Relaxed surfaces of CsBa11La4Zn8Au24 (P6/mmm)

Miller indices refer to the conventional cell with roughly a = 9.4 Å, c = 17.0 Å. A slab's termination, or an adsorbate's site, needn't be the most stable one. Unless it was free, the lattice is the bulk crystal's, which may come from another functional.

A (0001) slab with Au12Cs8La4Zn4 beyond the crystal's formula (Au36Ba11Cs9La8Zn12), relaxed in r2SCAN:
76
Lattice="9.449 0 0 -4.7245 8.183 0 0 0 41.464" pbc="T T F"
Cs 4.724 0 7.938
Cs -2.362 4.092 7.938
Cs 2.362 4.092 7.938
Cs 0 0 8.103
Au 2.46 1.421 10.529
Au 6.988 1.421 10.529
Zn 4.724 2.728 10.529
Au 0 2.841 10.529
Au 4.724 5.342 10.529
Zn 0 5.455 10.529
Au -2.264 6.762 10.529
Au 2.264 6.762 10.529
La 4.724 0 12.231
La -2.362 4.092 12.231
La 2.362 4.092 12.231
La 0 0 12.257
Au 2.453 1.416 14.02
Au 6.996 1.416 14.02
Zn 4.724 2.728 13.97
Au 0 2.833 14.02
Au 4.724 5.35 14.02
Zn 0 5.455 13.97
Au -2.271 6.767 14.02
Au 2.271 6.767 14.02
Ba 0 0 16.308
Ba 4.724 0 16.296
Ba -2.362 4.092 16.296
Ba 2.362 4.092 16.296
Au 2.489 1.437 18.443
Au 6.96 1.437 18.443
Au 0 2.874 18.443
Au 4.724 5.309 18.443
Au -2.236 6.746 18.443
Au 2.236 6.746 18.443
Zn 4.724 2.728 18.574
Zn 0 5.455 18.574
Cs 0 0 20.732
Ba 4.724 0 20.732
Ba -2.362 4.092 20.732
Ba 2.362 4.092 20.732
Zn 4.724 2.728 22.89
Zn 0 5.455 22.89
Au 2.489 1.437 23.021
Au 6.96 1.437 23.021
Au 0 2.874 23.021
Au 4.724 5.309 23.021
Au -2.236 6.746 23.021
Au 2.236 6.746 23.021
Ba 0 0 25.156
Ba 4.724 0 25.168
Ba -2.362 4.092 25.168
Ba 2.362 4.092 25.168
Au 2.453 1.416 27.444
Au 6.996 1.416 27.444
Au 0 2.833 27.444
Au 4.724 5.35 27.444
Au -2.271 6.767 27.444
Au 2.271 6.767 27.444
Zn 4.724 2.728 27.494
Zn 0 5.455 27.494
La 0 0 29.207
La 4.724 0 29.233
La -2.362 4.092 29.233
La 2.362 4.092 29.233
Au 2.46 1.421 30.935
Au 6.988 1.421 30.935
Zn 4.724 2.728 30.935
Au 0 2.841 30.935
Au 4.724 5.342 30.935
Zn 0 5.455 30.935
Au -2.264 6.762 30.935
Au 2.264 6.762 30.935
Cs 0 0 33.361
Cs 4.724 0 33.526
Cs -2.362 4.092 33.526
Cs 2.362 4.092 33.526

A (0001) slab with Ba8 beyond the crystal's formula (Au48Ba30Cs2La8Zn16), relaxed in r2SCAN:
104
Lattice="9.449 0 0 0 16.3661 0 0 0 33.3444" pbc="T T F"
Cs 4.724 8.183 7.978
Ba 4.724 0 8.392
Ba 2.346 4.082 8.414
Ba 7.103 4.082 8.414
Ba 0 8.183 8.437
Ba 2.346 12.285 8.414
Ba 7.103 12.285 8.414
Ba 0 0 8.565
Au 2.477 1.427 10.353
Au 6.972 1.427 10.353
Zn 4.724 2.736 10.37
Au 0 2.859 10.361
Au 4.724 5.332 10.376
Zn 0 5.461 10.379
Au 2.251 6.754 10.383
Au 7.198 6.754 10.383
Au 2.251 9.612 10.383
Au 7.198 9.612 10.383
Zn 0 10.905 10.379
Au 4.724 11.034 10.376
Au 0 13.507 10.361
Zn 4.724 13.63 10.37
Au 2.477 14.939 10.353
Au 6.972 14.939 10.353
Ba 4.724 0 12.626
Ba 2.363 4.092 12.629
Ba 7.086 4.092 12.629
Ba 0 8.183 12.636
Ba 4.724 8.183 12.574
Ba 2.363 12.274 12.629
Ba 7.086 12.274 12.629
Ba 0 0 12.661
Au 2.458 1.421 14.914
Au 6.991 1.421 14.914
Zn 4.724 2.729 14.934
Au 0 2.839 14.918
Au 4.724 5.352 14.9
Zn 0 5.457 14.945
Au 2.269 6.765 14.906
Au 7.18 6.765 14.906
Au 2.269 9.601 14.906
Au 7.18 9.601 14.906
Zn 0 10.909 14.945
Au 4.724 11.014 14.9
Au 0 13.527 14.918
Zn 4.724 13.637 14.934
Au 2.458 14.945 14.914
Au 6.991 14.945 14.914
La 0 0 16.672
La 4.724 0 16.672
La 2.368 4.098 16.672
La 7.081 4.098 16.672
La 0 8.183 16.672
La 4.724 8.183 16.672
La 2.368 12.268 16.672
La 7.081 12.268 16.672
Au 2.458 1.421 18.43
Au 6.991 1.421 18.43
Zn 4.724 2.729 18.41
Au 0 2.839 18.427
Au 4.724 5.352 18.444
Zn 0 5.457 18.399
Au 2.269 6.765 18.438
Au 7.18 6.765 18.438
Au 2.269 9.601 18.438
Au 7.18 9.601 18.438
Zn 0 10.909 18.399
Au 4.724 11.014 18.444
Au 0 13.527 18.427
Zn 4.724 13.637 18.41
Au 2.458 14.945 18.43
Au 6.991 14.945 18.43
Ba 0 0 20.683
Ba 4.724 0 20.719
Ba 2.363 4.092 20.716
Ba 7.086 4.092 20.716
Ba 0 8.183 20.708
Ba 2.363 12.274 20.716
Ba 7.086 12.274 20.716
Ba 4.724 8.183 20.771
Au 2.477 1.427 22.991
Au 6.972 1.427 22.991
Zn 4.724 2.736 22.974
Au 0 2.859 22.984
Au 4.724 5.332 22.968
Zn 0 5.461 22.965
Au 2.251 6.754 22.961
Au 7.198 6.754 22.961
Au 2.251 9.612 22.961
Au 7.198 9.612 22.961
Zn 0 10.905 22.965
Au 4.724 11.034 22.968
Au 0 13.507 22.984
Zn 4.724 13.63 22.974
Au 2.477 14.939 22.991
Au 6.972 14.939 22.991
Ba 0 0 24.78
Ba 2.346 4.082 24.93
Ba 7.103 4.082 24.93
Ba 0 8.183 24.907
Ba 2.346 12.285 24.93
Ba 7.103 12.285 24.93
Ba 4.724 0 24.953
Cs 4.724 8.183 25.366

A (0001) slab with Ba3Cs beyond the crystal's formula (Au24Ba14Cs2La4Zn8), relaxed in r2SCAN:
52
Lattice="9.449 0 0 -4.7245 8.183 0 0 0 33.3444" pbc="T T F"
Cs 0 0 7.973
Ba 4.724 0 8.441
Ba -2.362 4.092 8.441
Ba 2.362 4.092 8.441
Au 2.473 1.428 10.394
Au 6.976 1.428 10.394
Zn 4.724 2.728 10.384
Au 0 2.855 10.394
Au 4.724 5.328 10.394
Zn 0 5.455 10.384
Au -2.252 6.755 10.394
Au 2.252 6.755 10.394
Ba 0 0 12.587
Ba 4.724 0 12.652
Ba -2.362 4.092 12.652
Ba 2.362 4.092 12.652
Au 2.454 1.417 14.911
Au 6.995 1.417 14.911
Zn 4.724 2.728 14.945
Au 0 2.833 14.911
Au 4.724 5.35 14.911
Zn 0 5.455 14.945
Au -2.271 6.766 14.911
Au 2.271 6.766 14.911
La 0 0 16.672
La 4.724 0 16.672
La -2.362 4.092 16.672
La 2.362 4.092 16.672
Au 2.454 1.417 18.433
Au 6.995 1.417 18.433
Zn 4.724 2.728 18.399
Au 0 2.833 18.433
Au 4.724 5.35 18.433
Zn 0 5.455 18.399
Au -2.271 6.766 18.433
Au 2.271 6.766 18.433
Ba 4.724 0 20.692
Ba -2.362 4.092 20.692
Ba 2.362 4.092 20.692
Ba 0 0 20.757
Au 2.473 1.428 22.95
Au 6.976 1.428 22.95
Zn 4.724 2.728 22.961
Au 0 2.855 22.95
Au 4.724 5.328 22.95
Zn 0 5.455 22.961
Au -2.252 6.755 22.95
Au 2.252 6.755 22.95
Ba 4.724 0 24.903
Ba -2.362 4.092 24.903
Ba 2.362 4.092 24.903
Cs 0 0 25.372

A (0001) slab with Au12Ba2Cs6La4Zn4 beyond the crystal's formula (Au36Ba13Cs7La8Zn12), relaxed in r2SCAN:
76
Lattice="9.449 0 0 -4.7245 8.183 0 0 0 41.464" pbc="T T F"
Cs 4.724 0 7.873
Cs -2.362 4.092 7.873
Cs 2.362 4.092 7.873
Ba 0 0 8.617
Au 2.459 1.42 10.483
Au 6.99 1.42 10.483
Zn 4.724 2.728 10.502
Au 0 2.84 10.483
Au 4.724 5.343 10.483
Zn 0 5.455 10.502
Au -2.265 6.763 10.483
Au 2.265 6.763 10.483
La 4.724 0 12.198
La -2.362 4.092 12.198
La 2.362 4.092 12.198
La 0 0 12.345
Zn 4.724 2.728 13.949
Zn 0 5.455 13.949
Au 2.459 1.42 14.017
Au 6.99 1.42 14.017
Au 0 2.839 14.017
Au 4.724 5.344 14.017
Au -2.266 6.763 14.017
Au 2.266 6.763 14.017
Ba 0 0 16.335
Ba 4.724 0 16.292
Ba -2.362 4.092 16.292
Ba 2.362 4.092 16.292
Au 2.49 1.438 18.443
Au 6.959 1.438 18.443
Au 0 2.875 18.443
Au 4.724 5.308 18.443
Au -2.234 6.745 18.443
Au 2.234 6.745 18.443
Zn 4.724 2.728 18.57
Zn 0 5.455 18.57
Cs 0 0 20.732
Ba 4.724 0 20.732
Ba -2.362 4.092 20.732
Ba 2.362 4.092 20.732
Zn 4.724 2.728 22.894
Zn 0 5.455 22.894
Au 2.49 1.438 23.021
Au 6.959 1.438 23.021
Au 0 2.875 23.021
Au 4.724 5.308 23.021
Au -2.234 6.745 23.021
Au 2.234 6.745 23.021
Ba 0 0 25.129
Ba 4.724 0 25.172
Ba -2.362 4.092 25.172
Ba 2.362 4.092 25.172
Au 2.459 1.42 27.447
Au 6.99 1.42 27.447
Au 0 2.839 27.447
Au 4.724 5.344 27.447
Au -2.266 6.763 27.447
Au 2.266 6.763 27.447
Zn 4.724 2.728 27.515
Zn 0 5.455 27.515
La 0 0 29.119
La 4.724 0 29.266
La -2.362 4.092 29.266
La 2.362 4.092 29.266
Au 2.459 1.42 30.981
Au 6.99 1.42 30.981
Zn 4.724 2.728 30.962
Au 0 2.84 30.981
Au 4.724 5.343 30.981
Zn 0 5.455 30.962
Au -2.265 6.763 30.981
Au 2.265 6.763 30.981
Ba 0 0 32.847
Cs 4.724 0 33.591
Cs -2.362 4.092 33.591
Cs 2.362 4.092 33.591

A (0001) slab with Au12Ba3Cs9Zn4 beyond the crystal's formula (Au36Ba14Cs10La4Zn12), relaxed in r2SCAN:
76
Lattice="9.449 0 0 -4.7245 8.183 0 0 0 42.1953" pbc="T T F"
Cs 4.724 0 7.911
Cs -2.362 4.092 7.911
Cs 2.362 4.092 7.911
Cs 0 0 8.123
Au 2.502 1.445 10.372
Au 6.947 1.445 10.372
Au 0 2.889 10.372
Au 4.724 5.294 10.372
Au -2.222 6.738 10.372
Au 2.222 6.738 10.372
Zn 4.724 2.728 10.472
Zn 0 5.455 10.472
Cs 0 0 12.608
Ba 4.724 0 12.602
Ba -2.362 4.092 12.602
Ba 2.362 4.092 12.602
Zn 4.724 2.728 14.772
Zn 0 5.455 14.772
Au 2.488 1.436 14.892
Au 6.961 1.436 14.892
Au 0 2.873 14.892
Au 4.724 5.31 14.892
Au -2.237 6.747 14.892
Au 2.237 6.747 14.892
Ba 0 0 17.039
Ba 4.724 0 17.038
Ba -2.362 4.092 17.038
Ba 2.362 4.092 17.038
Au 2.454 1.417 19.329
Au 6.994 1.417 19.329
Zn 4.724 2.728 19.338
Au 0 2.834 19.329
Au 4.724 5.349 19.329
Zn 0 5.455 19.338
Au -2.27 6.766 19.329
Au 2.27 6.766 19.329
La 0 0 21.098
La 4.724 0 21.098
La -2.362 4.092 21.098
La 2.362 4.092 21.098
Au 2.454 1.417 22.866
Au 6.994 1.417 22.866
Zn 4.724 2.728 22.857
Au 0 2.834 22.866
Au 4.724 5.349 22.866
Zn 0 5.455 22.857
Au -2.27 6.766 22.866
Au 2.27 6.766 22.866
Ba 0 0 25.156
Ba 4.724 0 25.157
Ba -2.362 4.092 25.157
Ba 2.362 4.092 25.157
Au 2.488 1.436 27.303
Au 6.961 1.436 27.303
Au 0 2.873 27.303
Au 4.724 5.31 27.303
Au -2.237 6.747 27.303
Au 2.237 6.747 27.303
Zn 4.724 2.728 27.423
Zn 0 5.455 27.423
Cs 0 0 29.587
Ba 4.724 0 29.593
Ba -2.362 4.092 29.593
Ba 2.362 4.092 29.593
Zn 4.724 2.728 31.724
Zn 0 5.455 31.724
Au 2.502 1.445 31.823
Au 6.947 1.445 31.823
Au 0 2.889 31.823
Au 4.724 5.294 31.823
Au -2.222 6.738 31.823
Au 2.222 6.738 31.823
Cs 0 0 34.073
Cs 4.724 0 34.284
Cs -2.362 4.092 34.284
Cs 2.362 4.092 34.284
